Relaxed structures: TaNb3Ni2

Biaxial strain was applied to TaNb3Ni2 in the (100) plane. Positive strain is tensile. Indices refer to the conventional cell of the ordered crystal (Amm2). The atoms and the rest of the lattice relaxed, so that the only stress is the imposed one.

TaNb3Ni2 (Amm2), relaxed in BEEF-vdW (VASP):
{"group": "Amm2", "cell": {"a": 3.582, "b": 4.247, "c": 12.42}, "sites": [["Nb", "2a", 0, 0, 0.3444], ["Nb", "2a", 0, 0, 0.6558], ["Nb", "2b", 0.5, 0, 0.8436], ["Ni", "2a", 0, 0, 0.0005], ["Ni", "2b", 0.5, 0, 0.5007], ["Ta", "2b", 0.5, 0, 0.1551]]}

TaNb3Ni2 (Amm2), relaxed in r2SCAN+SOC (our DFT code):
{"group": "Amm2", "cell": {"a": 3.565, "b": 4.201, "c": 12.326}, "sites": [["Nb", "2a", 0, 0, 0.3455], ["Nb", "2a", 0, 0, 0.6547], ["Nb", "2b", 0.5, 0, 0.8447], ["Ni", "2a", 0, 0, 0.0007], ["Ni", "2b", 0.5, 0, 0.5008], ["Ta", "2b", 0.5, 0, 0.1536]]}

TaNb3Ni2 (Amm2), relaxed in HISS (our DFT code):
{"group": "Amm2", "cell": {"a": 3.564, "b": 4.168, "c": 12.267}, "sites": [["Nb", "2a", 0, 0, 0.3446], ["Nb", "2a", 0, 0, 0.6556], ["Nb", "2b", 0.5, 0, 0.8437], ["Ni", "2a", 0, 0, 0.0007], ["Ni", "2b", 0.5, 0, 0.5006], ["Ta", "2b", 0.5, 0, 0.1547]]}

TaNb3Ni2 (Amm2), -0.8% biaxial strain in the (100) plane, relaxed in r2SCAN (our DFT code):
{"group": "Amm2", "cell": {"a": 3.609, "b": 4.167, "c": 12.23}, "sites": [["Nb", "2a", 0, 0, 0.3459], ["Nb", "2a", 0, 0, 0.6543], ["Nb", "2b", 0.5, 0, 0.8452], ["Ni", "2a", 0, 0, 0.0006], ["Ni", "2b", 0.5, 0, 0.5007], ["Ta", "2b", 0.5, 0, 0.1533]]}

TaNb3Ni2 (Amm2), -0.8% biaxial strain in the (100) plane, relaxed in PBEsol (our DFT code):
{"group": "Amm2", "cell": {"a": 3.582, "b": 4.14, "c": 12.16}, "sites": [["Nb", "2a", 0, 0, 0.3458], ["Nb", "2a", 0, 0, 0.6545], ["Nb", "2b", 0.5, 0, 0.8452], ["Ni", "2a", 0, 0, 0.0004], ["Ni", "2b", 0.5, 0, 0.5006], ["Ta", "2b", 0.5, 0, 0.1534]]}

TaNb3Ni2 (Amm2), -0.8% biaxial strain in the (100) plane, relaxed in BEEF-vdW (VASP):
{"group": "Amm2", "cell": {"a": 3.626, "b": 4.214, "c": 12.32}, "sites": [["Nb", "2a", 0, 0, 0.3448], ["Nb", "2a", 0, 0, 0.6554], ["Nb", "2b", 0.5, 0, 0.844], ["Ni", "2a", 0, 0, 0.0005], ["Ni", "2b", 0.5, 0, 0.5007], ["Ta", "2b", 0.5, 0, 0.1547]]}

TaNb3Ni2 (Amm2), -0.8% biaxial strain in the (100) plane, relaxed in r2SCAN+SOC (our DFT code):
{"group": "Amm2", "cell": {"a": 3.609, "b": 4.167, "c": 12.227}, "sites": [["Nb", "2a", 0, 0, 0.3458], ["Nb", "2a", 0, 0, 0.6544], ["Nb", "2b", 0.5, 0, 0.8451], ["Ni", "2a", 0, 0, 0.0007], ["Ni", "2b", 0.5, 0, 0.5008], ["Ta", "2b", 0.5, 0, 0.1532]]}

TaNb3Ni2 (Amm2), -0.8% biaxial strain in the (100) plane, relaxed in HISS (our DFT code):
{"group": "Amm2", "cell": {"a": 3.605, "b": 4.135, "c": 12.172}, "sites": [["Nb", "2a", 0, 0, 0.3449], ["Nb", "2a", 0, 0, 0.6554], ["Nb", "2b", 0.5, 0, 0.844], ["Ni", "2a", 0, 0, 0.0008], ["Ni", "2b", 0.5, 0, 0.5006], ["Ta", "2b", 0.5, 0, 0.1544]]}

TaNb3Ni2 (Amm2), -1.6% biaxial strain in the (100) plane, relaxed in r2SCAN (our DFT code):
{"group": "Amm2", "cell": {"a": 3.657, "b": 4.133, "c": 12.131}, "sites": [["Nb", "2a", 0, 0, 0.3462], ["Nb", "2a", 0, 0, 0.6539], ["Nb", "2b", 0.5, 0, 0.8456], ["Ni", "2a", 0, 0, 0.0007], ["Ni", "2b", 0.5, 0, 0.5007], ["Ta", "2b", 0.5, 0, 0.1529]]}

TaNb3Ni2 (Amm2), -1.6% biaxial strain in the (100) plane, relaxed in PBEsol (our DFT code):
{"group": "Amm2", "cell": {"a": 3.63, "b": 4.107, "c": 12.062}, "sites": [["Nb", "2a", 0, 0, 0.3462], ["Nb", "2a", 0, 0, 0.6541], ["Nb", "2b", 0.5, 0, 0.8456], ["Ni", "2a", 0, 0, 0.0004], ["Ni", "2b", 0.5, 0, 0.5007], ["Ta", "2b", 0.5, 0, 0.153]]}

TaNb3Ni2 (Amm2), -1.6% biaxial strain in the (100) plane, relaxed in BEEF-vdW (VASP):
{"group": "Amm2", "cell": {"a": 3.673, "b": 4.18, "c": 12.221}, "sites": [["Nb", "2a", 0, 0, 0.3451], ["Nb", "2a", 0, 0, 0.655], ["Nb", "2b", 0.5, 0, 0.8445], ["Ni", "2a", 0, 0, 0.0005], ["Ni", "2b", 0.5, 0, 0.5007], ["Ta", "2b", 0.5, 0, 0.1543]]}

TaNb3Ni2 (Amm2), -1.6% biaxial strain in the (100) plane, relaxed in r2SCAN+SOC (our DFT code):
{"group": "Amm2", "cell": {"a": 3.658, "b": 4.134, "c": 12.128}, "sites": [["Nb", "2a", 0, 0, 0.3461], ["Nb", "2a", 0, 0, 0.654], ["Nb", "2b", 0.5, 0, 0.8456], ["Ni", "2a", 0, 0, 0.0007], ["Ni", "2b", 0.5, 0, 0.5008], ["Ta", "2b", 0.5, 0, 0.1528]]}

TaNb3Ni2 (Amm2), -1.6% biaxial strain in the (100) plane, relaxed in HISS (our DFT code):
{"group": "Amm2", "cell": {"a": 3.653, "b": 4.102, "c": 12.074}, "sites": [["Nb", "2a", 0, 0, 0.3452], ["Nb", "2a", 0, 0, 0.655], ["Nb", "2b", 0.5, 0, 0.8445], ["Ni", "2a", 0, 0, 0.0009], ["Ni", "2b", 0.5, 0, 0.5005], ["Ta", "2b", 0.5, 0, 0.154]]}

TaNb3Ni2 (Amm2), -2.4% biaxial strain in the (100) plane, relaxed in r2SCAN (our DFT code):
{"group": "Amm2", "cell": {"a": 3.71, "b": 4.1, "c": 12.032}, "sites": [["Nb", "2a", 0, 0, 0.3465], ["Nb", "2a", 0, 0, 0.6535], ["Nb", "2b", 0.5, 0, 0.8461], ["Ni", "2a", 0, 0, 0.0007], ["Ni", "2b", 0.5, 0, 0.5008], ["Ta", "2b", 0.5, 0, 0.1525]]}

TaNb3Ni2 (Amm2), -2.4% biaxial strain in the (100) plane, relaxed in PBEsol (our DFT code):
{"group": "Amm2", "cell": {"a": 3.682, "b": 4.074, "c": 11.964}, "sites": [["Nb", "2a", 0, 0, 0.3465], ["Nb", "2a", 0, 0, 0.6537], ["Nb", "2b", 0.5, 0, 0.8461], ["Ni", "2a", 0, 0, 0.0005], ["Ni", "2b", 0.5, 0, 0.5007], ["Ta", "2b", 0.5, 0, 0.1526]]}

TaNb3Ni2 (Amm2), -2.4% biaxial strain in the (100) plane, relaxed in BEEF-vdW (VASP):
{"group": "Amm2", "cell": {"a": 3.725, "b": 4.146, "c": 12.121}, "sites": [["Nb", "2a", 0, 0, 0.3455], ["Nb", "2a", 0, 0, 0.6545], ["Nb", "2b", 0.5, 0, 0.845], ["Ni", "2a", 0, 0, 0.0005], ["Ni", "2b", 0.5, 0, 0.5007], ["Ta", "2b", 0.5, 0, 0.1538]]}

TaNb3Ni2 (Amm2), -2.4% biaxial strain in the (100) plane, relaxed in r2SCAN+SOC (our DFT code):
{"group": "Amm2", "cell": {"a": 3.712, "b": 4.1, "c": 12.03}, "sites": [["Nb", "2a", 0, 0, 0.3465], ["Nb", "2a", 0, 0, 0.6535], ["Nb", "2b", 0.5, 0, 0.8461], ["Ni", "2a", 0, 0, 0.0008], ["Ni", "2b", 0.5, 0, 0.5009], ["Ta", "2b", 0.5, 0, 0.1524]]}

TaNb3Ni2 (Amm2), -2.4% biaxial strain in the (100) plane, relaxed in HISS (our DFT code):
{"group": "Amm2", "cell": {"a": 3.71, "b": 4.069, "c": 11.976}, "sites": [["Nb", "2a", 0, 0, 0.3456], ["Nb", "2a", 0, 0, 0.6544], ["Nb", "2b", 0.5, 0, 0.8451], ["Ni", "2a", 0, 0, 0.0009], ["Ni", "2b", 0.5, 0, 0.5004], ["Ta", "2b", 0.5, 0, 0.1536]]}

TaNb3Ni2 (Amm2), -2.4% biaxial strain in the (100) plane, relaxed in HSE06 (our DFT code):
{"group": "Amm2", "cell": {"a": 3.676, "b": 4.093, "c": 12.052}, "sites": [["Nb", "2a", 0, 0, 0.3456], ["Nb", "2a", 0, 0, 0.6547], ["Nb", "2b", 0.5, 0, 0.8448], ["Ni", "2a", 0, 0, 0.0005], ["Ni", "2b", 0.5, 0, 0.5007], ["Ta", "2b", 0.5, 0, 0.1536]]}

TaNb3Ni2 (Amm2), -2.4% biaxial strain in the (100) plane, other dimensions held, relaxed in r2SCAN (our DFT code):
{"group": "Amm2", "cell": {"a": 3.566, "b": 4.1, "c": 12.032}, "sites": [["Nb", "2a", 0, 0, 0.3461], ["Nb", "2a", 0, 0, 0.6543], ["Nb", "2b", 0.5, 0, 0.8454], ["Ni", "2a", 0, 0, 0.0004], ["Ni", "2b", 0.5, 0, 0.5007], ["Ta", "2b", 0.5, 0, 0.1532]]}

TaNb3Ni2 (Amm2), -2.4% biaxial strain in the (100) plane, other dimensions held, relaxed in PBEsol (our DFT code):
{"group": "Amm2", "cell": {"a": 3.538, "b": 4.074, "c": 11.964}, "sites": [["Nb", "2a", 0, 0, 0.346], ["Nb", "2a", 0, 0, 0.6545], ["Nb", "2b", 0.5, 0, 0.8453], ["Ni", "2a", 0, 0, 0.0003], ["Ni", "2b", 0.5, 0, 0.5006], ["Ta", "2b", 0.5, 0, 0.1534]]}

TaNb3Ni2 (Amm2), -2.4% biaxial strain in the (100) plane, other dimensions held, relaxed in BEEF-vdW (VASP):
{"group": "Amm2", "cell": {"a": 3.581, "b": 4.146, "c": 12.121}, "sites": [["Nb", "2a", 0, 0, 0.3451], ["Nb", "2a", 0, 0, 0.6553], ["Nb", "2b", 0.5, 0, 0.8444], ["Ni", "2a", 0, 0, 0.0002], ["Ni", "2b", 0.5, 0, 0.5006], ["Ta", "2b", 0.5, 0, 0.1544]]}

TaNb3Ni2 (Amm2), -2.4% biaxial strain in the (100) plane, other dimensions held, relaxed in r2SCAN+SOC (our DFT code):
{"group": "Amm2", "cell": {"a": 3.566, "b": 4.1, "c": 12.03}, "sites": [["Nb", "2a", 0, 0, 0.346], ["Nb", "2a", 0, 0, 0.6543], ["Nb", "2b", 0.5, 0, 0.8453], ["Ni", "2a", 0, 0, 0.0005], ["Ni", "2b", 0.5, 0, 0.5008], ["Ta", "2b", 0.5, 0, 0.1531]]}

TaNb3Ni2 (Amm2), -2.4% biaxial strain in the (100) plane, other dimensions held, relaxed in HISS (our DFT code):
{"group": "Amm2", "cell": {"a": 3.563, "b": 4.069, "c": 11.976}, "sites": [["Nb", "2a", 0, 0, 0.3452], ["Nb", "2a", 0, 0, 0.6552], ["Nb", "2b", 0.5, 0, 0.8444], ["Ni", "2a", 0, 0, 0.0004], ["Ni", "2b", 0.5, 0, 0.5006], ["Ta", "2b", 0.5, 0, 0.1541]]}
